Relaxed structures from a DFT study of Cl2 adsorbed on Si(100)-(2×1), with one OH and one H on each dimer, and every OH on the same side of the row

They can include metastable forms and reference structures, such as a clean host or a free molecule. Learned potentials proposed many of the starting structures, and made any amorphous part.

A slab (Cl2H24O4Si56), relaxed in r2SCAN+rVV10 with the first 32 atoms held:
86
Lattice="10.8715 0 0 0 10.8715 0 0 0 28" pbc="T T F"
H 0.806 0.806 5.006
H 6.239 0.804 5
H 1.912 1.912 5.006
H 7.35 1.914 5
H 3.524 3.524 5.006
H 8.957 3.522 5
H 4.63 4.63 5.006
H 10.068 4.632 5
H 0.804 6.239 5
H 6.242 6.242 5.006
H 7.348 7.348 5.006
H 1.914 7.35 5
H 3.522 8.957 5
H 8.959 8.959 5.006
H 4.632 10.068 5
H 10.066 10.066 5.006
Si 0 0 5.928
Si 5.436 0 5.928
Si 2.718 2.718 5.928
Si 8.154 2.718 5.928
Si 0 5.436 5.928
Si 5.436 5.436 5.928
Si 2.718 8.154 5.928
Si 8.154 8.154 5.928
Si 4.077 1.359 7.287
Si 9.513 1.359 7.287
Si 1.359 4.077 7.287
Si 6.795 4.077 7.287
Si 4.077 6.795 7.287
Si 9.513 6.795 7.287
Si 1.359 9.513 7.287
Si 6.795 9.513 7.287
Si 8.131 0.025 8.643
Si 5.459 2.702 8.644
Si 10.848 2.74 8.644
Si 8.171 5.412 8.644
Si 2.697 5.459 8.644
Si 0.026 8.135 8.643
Si 5.412 8.176 8.644
Si 2.737 10.846 8.643
Si 1.352 1.352 9.921
Si 4.08 4.084 9.925
Si 6.784 6.787 9.925
Si 9.518 9.519 9.918
Si 6.798 1.366 10.079
Si 9.508 4.074 10.079
Si 1.365 6.8 10.08
Si 4.073 9.509 10.08
Si 2.736 2.695 11.222
Si 8.175 8.132 11.217
Si 5.43 5.437 11.269
Si 10.87 10.87 11.257
Si 5.436 0.003 11.464
Si 8.155 2.717 11.489
Si 0.004 5.434 11.462
Si 2.724 8.15 11.492
Si 4.014 1.423 12.729
Si 1.432 3.987 12.675
Si 6.725 4.144 12.743
Si 9.453 6.857 12.72
Si 6.878 9.434 12.671
Si 1.293 9.582 12.735
Si 9.577 1.288 12.755
Si 4.132 6.719 12.776
Si 2.218 0.507 13.943
Si 0.512 2.229 13.947
Si 7.664 5.939 13.942
Si 5.966 7.664 13.922
Si 10.371 8.651 13.939
Si 8.636 10.34 13.938
Si 4.93 3.217 13.951
Si 3.18 4.892 13.955
H 2.588 0.142 15.344
H 8.045 5.589 15.343
H 10.723 8.281 15.343
H 5.29 2.84 15.351
O 0.052 2.685 15.477
O 2.531 5.172 15.461
O 5.543 8.18 15.467
O 8.029 10.645 15.464
H 0.605 3.364 15.882
H 6.134 8.84 15.851
H 8.562 0.33 16.04
H 3.124 5.586 16.102
Cl 5.241 6.24 17.041
Cl 5 4.615 18.233

A slab (Cl2H24O4Si56), relaxed in r2SCAN+rVV10 with the first 32 atoms held:
86
Lattice="10.8715 0 0 0 10.8715 0 0 0 28" pbc="T T F"
H 0.806 0.806 5.006
H 6.239 0.804 5
H 1.912 1.912 5.006
H 7.35 1.914 5
H 3.524 3.524 5.006
H 8.957 3.522 5
H 4.63 4.63 5.006
H 10.068 4.632 5
H 0.804 6.239 5
H 6.242 6.242 5.006
H 7.348 7.348 5.006
H 1.914 7.35 5
H 3.522 8.957 5
H 8.959 8.959 5.006
H 4.632 10.068 5
H 10.066 10.066 5.006
Si 0 0 5.928
Si 5.436 0 5.928
Si 2.718 2.718 5.928
Si 8.154 2.718 5.928
Si 0 5.436 5.928
Si 5.436 5.436 5.928
Si 2.718 8.154 5.928
Si 8.154 8.154 5.928
Si 4.077 1.359 7.287
Si 9.513 1.359 7.287
Si 1.359 4.077 7.287
Si 6.795 4.077 7.287
Si 4.077 6.795 7.287
Si 9.513 6.795 7.287
Si 1.359 9.513 7.287
Si 6.795 9.513 7.287
Si 8.132 0.024 8.643
Si 5.459 2.703 8.644
Si 10.849 2.739 8.644
Si 8.172 5.41 8.643
Si 2.697 5.459 8.645
Si 0.028 8.134 8.643
Si 5.411 8.176 8.644
Si 2.736 10.847 8.644
Si 1.352 1.353 9.924
Si 4.08 4.084 9.928
Si 6.783 6.786 9.921
Si 9.522 9.519 9.917
Si 6.798 1.365 10.077
Si 9.51 4.074 10.079
Si 1.366 6.8 10.082
Si 4.071 9.509 10.08
Si 2.736 2.696 11.227
Si 8.179 8.127 11.209
Si 5.431 5.438 11.269
Si 0.001 10.869 11.262
Si 5.434 0.003 11.461
Si 8.157 2.715 11.487
Si 0.009 5.431 11.464
Si 2.724 8.152 11.496
Si 4.014 1.42 12.733
Si 1.439 3.99 12.685
Si 6.726 4.141 12.737
Si 9.456 6.854 12.716
Si 6.88 9.43 12.655
Si 1.294 9.582 12.743
Si 9.577 1.288 12.757
Si 4.139 6.727 12.78
Si 4.933 3.216 13.949
Si 7.667 5.933 13.935
Si 5.982 7.666 13.922
Si 10.367 8.648 13.937
Si 8.631 10.334 13.93
Si 2.217 0.508 13.951
Si 0.51 2.23 13.952
Si 3.192 4.903 13.961
H 5.297 2.842 15.349
H 8.032 5.589 15.342
H 10.707 8.273 15.341
H 2.586 0.152 15.354
O 0.04 2.679 15.48
O 2.591 5.192 15.483
O 5.624 8.174 15.481
O 8.001 10.624 15.451
H 6.149 8.919 15.802
H 0.59 3.348 15.903
H 2.973 5.926 15.982
H 8.537 0.278 16.053
Cl 3.426 8.18 16.698
Cl 1.688 8.199 17.736

A slab (Cl2H24O4Si56), relaxed in r2SCAN+rVV10 with the first 32 atoms held:
86
Lattice="10.8715 0 0 0 10.8715 0 0 0 28" pbc="T T F"
H 0.806 0.806 5.006
H 6.239 0.804 5
H 1.912 1.912 5.006
H 7.35 1.914 5
H 3.524 3.524 5.006
H 8.957 3.522 5
H 4.63 4.63 5.006
H 10.068 4.632 5
H 0.804 6.239 5
H 6.242 6.242 5.006
H 7.348 7.348 5.006
H 1.914 7.35 5
H 3.522 8.957 5
H 8.959 8.959 5.006
H 4.632 10.068 5
H 10.066 10.066 5.006
Si 0 0 5.928
Si 5.436 0 5.928
Si 2.718 2.718 5.928
Si 8.154 2.718 5.928
Si 0 5.436 5.928
Si 5.436 5.436 5.928
Si 2.718 8.154 5.928
Si 8.154 8.154 5.928
Si 4.077 1.359 7.287
Si 9.513 1.359 7.287
Si 1.359 4.077 7.287
Si 6.795 4.077 7.287
Si 4.077 6.795 7.287
Si 9.513 6.795 7.287
Si 1.359 9.513 7.287
Si 6.795 9.513 7.287
Si 8.13 0.023 8.643
Si 5.454 2.697 8.644
Si 10.851 2.741 8.644
Si 8.176 5.416 8.644
Si 2.695 5.457 8.644
Si 0.023 8.129 8.643
Si 5.413 8.178 8.643
Si 2.741 10.851 8.644
Si 1.364 1.362 9.924
Si 4.072 4.076 9.926
Si 6.794 6.798 9.921
Si 9.509 9.507 9.918
Si 6.791 1.359 10.076
Si 9.517 4.081 10.078
Si 1.359 6.792 10.08
Si 4.078 9.515 10.081
Si 5.444 5.429 11.236
Si 8.161 8.145 11.246
Si 0.01 10.859 11.229
Si 2.723 2.712 11.257
Si 8.154 2.719 11.464
Si 0.007 5.432 11.486
Si 2.728 8.144 11.475
Si 5.441 10.868 11.482
Si 9.575 1.275 12.693
Si 4.025 1.431 12.741
Si 1.427 3.999 12.747
Si 6.733 4.146 12.718
Si 4.149 6.709 12.722
Si 9.448 6.859 12.733
Si 6.865 9.434 12.73
Si 1.286 9.559 12.718
Si 2.2 0.507 13.902
Si 0.467 2.196 13.939
Si 4.954 3.229 13.95
Si 7.653 5.935 13.94
Si 5.93 7.639 13.948
Si 10.365 8.657 13.944
Si 8.653 10.372 13.944
Si 3.22 4.925 13.964
H 2.539 0.095 15.32
H 5.373 2.877 15.337
H 8.015 5.562 15.341
H 10.742 8.296 15.344
O 10.757 2.499 15.467
O 2.687 5.324 15.484
O 5.393 8.014 15.479
O 8.153 10.791 15.474
H 8.694 0.579 15.921
H 3.293 5.831 16.033
H 5.942 8.619 15.987
H 0.528 2.837 16.101
Cl 2.945 1.746 16.753
Cl 3.463 3.135 18.158

A slab (Cl2H24O4Si56), relaxed in r2SCAN+rVV10 with the first 32 atoms held:
86
Lattice="10.8715 0 0 0 10.8715 0 0 0 28" pbc="T T F"
H 0.806 0.806 5.006
H 6.239 0.804 5
H 1.912 1.912 5.006
H 7.35 1.914 5
H 3.524 3.524 5.006
H 8.957 3.522 5
H 4.63 4.63 5.006
H 10.068 4.632 5
H 0.804 6.239 5
H 6.242 6.242 5.006
H 7.348 7.348 5.006
H 1.914 7.35 5
H 3.522 8.957 5
H 8.959 8.959 5.006
H 4.632 10.068 5
H 10.066 10.066 5.006
Si 0 0 5.928
Si 5.436 0 5.928
Si 2.718 2.718 5.928
Si 8.154 2.718 5.928
Si 0 5.436 5.928
Si 5.436 5.436 5.928
Si 2.718 8.154 5.928
Si 8.154 8.154 5.928
Si 4.077 1.359 7.287
Si 9.513 1.359 7.287
Si 1.359 4.077 7.287
Si 6.795 4.077 7.287
Si 4.077 6.795 7.287
Si 9.513 6.795 7.287
Si 1.359 9.513 7.287
Si 6.795 9.513 7.287
Si 8.133 0.023 8.644
Si 5.462 2.699 8.643
Si 10.848 2.74 8.645
Si 8.174 5.41 8.643
Si 2.696 5.459 8.641
Si 0.024 8.136 8.644
Si 5.412 8.177 8.644
Si 2.733 10.85 8.645
Si 1.347 1.353 9.928
Si 4.077 4.079 9.918
Si 6.787 6.786 9.919
Si 9.518 9.52 9.926
Si 6.803 1.366 10.079
Si 9.51 4.074 10.082
Si 1.363 6.799 10.075
Si 4.072 9.513 10.078
Si 2.734 2.699 11.225
Si 8.167 8.132 11.221
Si 10.864 0.003 11.272
Si 5.431 5.433 11.253
Si 5.441 0.003 11.46
Si 8.165 2.711 11.495
Si 0.011 5.429 11.465
Si 2.716 8.154 11.484
Si 4.019 1.423 12.72
Si 1.44 3.99 12.691
Si 6.721 4.135 12.73
Si 4.135 6.723 12.746
Si 9.475 6.869 12.72
Si 6.879 9.438 12.675
Si 1.292 9.581 12.739
Si 9.582 1.294 12.784
Si 2.233 0.499 13.94
Si 4.93 3.215 13.947
Si 3.2 4.91 13.945
Si 7.635 5.972 13.869
Si 5.924 7.693 13.934
Si 0.536 2.223 13.966
Si 10.366 8.665 13.956
Si 8.621 10.352 13.967
H 2.61 0.136 15.339
H 5.281 2.832 15.346
H 8.011 5.659 15.327
H 10.729 8.272 15.35
O 0.133 2.655 15.511
O 2.607 5.238 15.466
O 5.481 8.118 15.474
O 7.996 10.621 15.476
H 0.641 3.373 15.902
H 6.027 8.795 15.891
H 8.269 0.525 15.988
H 3.164 5.761 16.051
Cl 8.078 3.991 16.287
Cl 8.196 2.297 17.509

A slab (Cl2H24O4Si56), relaxed in r2SCAN+rVV10 with the first 32 atoms held:
86
Lattice="10.8715 0 0 0 10.8715 0 0 0 28" pbc="T T F"
H 0.806 0.806 5.006
H 6.239 0.804 5
H 1.912 1.912 5.006
H 7.35 1.914 5
H 3.524 3.524 5.006
H 8.957 3.522 5
H 4.63 4.63 5.006
H 10.068 4.632 5
H 0.804 6.239 5
H 6.242 6.242 5.006
H 7.348 7.348 5.006
H 1.914 7.35 5
H 3.522 8.957 5
H 8.959 8.959 5.006
H 4.632 10.068 5
H 10.066 10.066 5.006
Si 0 0 5.928
Si 5.436 0 5.928
Si 2.718 2.718 5.928
Si 8.154 2.718 5.928
Si 0 5.436 5.928
Si 5.436 5.436 5.928
Si 2.718 8.154 5.928
Si 8.154 8.154 5.928
Si 4.077 1.359 7.287
Si 9.513 1.359 7.287
Si 1.359 4.077 7.287
Si 6.795 4.077 7.287
Si 4.077 6.795 7.287
Si 9.513 6.795 7.287
Si 1.359 9.513 7.287
Si 6.795 9.513 7.287
Si 8.128 0.027 8.649
Si 0.003 2.731 8.644
Si 5.46 2.698 8.648
Si 8.159 5.417 8.635
Si 0.022 8.137 8.642
Si 5.421 8.151 8.643
Si 2.73 10.865 8.639
Si 2.692 5.462 8.651
Si 4.079 4.081 9.93
Si 9.515 9.516 9.921
Si 1.388 1.378 9.969
Si 9.518 4.082 10.025
Si 6.774 6.758 9.959
Si 4.064 9.503 10.025
Si 6.792 1.367 10.09
Si 1.353 6.803 10.084
Si 8.163 8.129 11.224
Si 0.006 0.004 11.251
Si 2.768 2.75 11.311
Si 5.406 5.392 11.318
Si 8.198 2.745 11.444
Si 10.832 5.438 11.443
Si 5.406 10.831 11.425
Si 2.718 8.186 11.459
Si 9.579 1.292 12.728
Si 1.361 4.014 12.702
Si 4.141 6.782 12.734
Si 9.438 6.866 12.736
Si 6.864 9.433 12.663
Si 1.28 9.588 12.741
Si 4.012 1.358 12.752
Si 6.798 4.149 12.757
H 6.857 1.298 13.596
Si 5.824 2.334 13.891
Si 10.344 8.67 13.944
Si 8.631 10.355 13.929
Si 2.195 0.502 13.978
Si 0.478 2.22 13.972
Si 2.631 5.494 13.984
Si 7.655 5.968 13.983
Si 5.943 7.692 13.959
O 1.536 6.449 14.763
H 2.564 0.129 15.377
H 8.029 5.606 15.381
H 1.874 7.12 15.365
H 10.652 8.368 15.371
O 10.827 2.628 15.489
Cl 3.64 4.425 15.461
O 5.449 8.169 15.469
O 8.199 10.611 15.51
H 7.697 0.54 15.713
H 6.052 8.757 15.936
Cl 5.931 2.236 15.981
H 0.574 3.107 16.048

A slab (Cl2H24O4Si56), relaxed in r2SCAN+rVV10 with the first 32 atoms held:
86
Lattice="10.8715 0 0 0 10.8715 0 0 0 28" pbc="T T F"
H 0.806 0.806 5.006
H 6.239 0.804 5
H 1.912 1.912 5.006
H 7.35 1.914 5
H 3.524 3.524 5.006
H 8.957 3.522 5
H 4.63 4.63 5.006
H 10.068 4.632 5
H 0.804 6.239 5
H 6.242 6.242 5.006
H 7.348 7.348 5.006
H 1.914 7.35 5
H 3.522 8.957 5
H 8.959 8.959 5.006
H 4.632 10.068 5
H 10.066 10.066 5.006
Si 0 0 5.928
Si 5.436 0 5.928
Si 2.718 2.718 5.928
Si 8.154 2.718 5.928
Si 0 5.436 5.928
Si 5.436 5.436 5.928
Si 2.718 8.154 5.928
Si 8.154 8.154 5.928
Si 4.077 1.359 7.287
Si 9.513 1.359 7.287
Si 1.359 4.077 7.287
Si 6.795 4.077 7.287
Si 4.077 6.795 7.287
Si 9.513 6.795 7.287
Si 1.359 9.513 7.287
Si 6.795 9.513 7.287
Si 8.129 0.026 8.65
Si 5.458 2.7 8.64
Si 10.856 2.719 8.644
Si 8.169 5.425 8.64
Si 2.692 5.462 8.647
Si 0.021 8.136 8.648
Si 5.439 8.166 8.644
Si 2.724 10.854 8.636
Si 4.08 4.08 9.918
Si 9.51 9.518 9.934
Si 1.338 1.326 9.957
Si 9.502 4.066 10.037
Si 6.824 6.808 9.964
Si 4.084 9.519 10.026
Si 6.793 1.369 10.083
Si 1.353 6.801 10.085
Si 2.727 2.698 11.224
Si 5.445 5.432 11.248
Si 8.198 8.177 11.308
Si 10.836 10.842 11.315
Si 5.399 0.009 11.441
Si 10.841 5.405 11.435
Si 2.754 8.181 11.435
Si 8.151 2.748 11.47
Si 4.006 1.435 12.732
Si 1.425 3.998 12.665
Si 6.72 4.155 12.748
Si 4.138 6.727 12.708
Si 6.789 9.449 12.694
Si 1.35 9.582 12.74
Si 9.571 1.351 12.752
Si 9.453 6.807 12.764
H 1.396 6.773 13.769
Si 4.903 3.248 13.935
Si 3.188 4.93 13.912
Si 0.35 7.823 13.933
Si 2.224 0.522 13.966
Si 0.519 2.253 13.966
Si 7.631 5.944 13.981
Si 5.904 7.651 13.956
Si 8.238 10.74 13.989
O 9.123 9.614 14.806
H 2.599 0.158 15.365
Cl 7.163 0.921 15.427
H 5.186 2.951 15.366
H 7.984 5.576 15.384
O 0.076 2.719 15.492
O 2.682 5.206 15.474
O 5.336 8.037 15.469
H 9.652 9.871 15.569
H 0.631 3.39 15.903
H 2.914 6.045 15.882
Cl 0.365 7.959 16.023
H 5.882 8.615 16.01
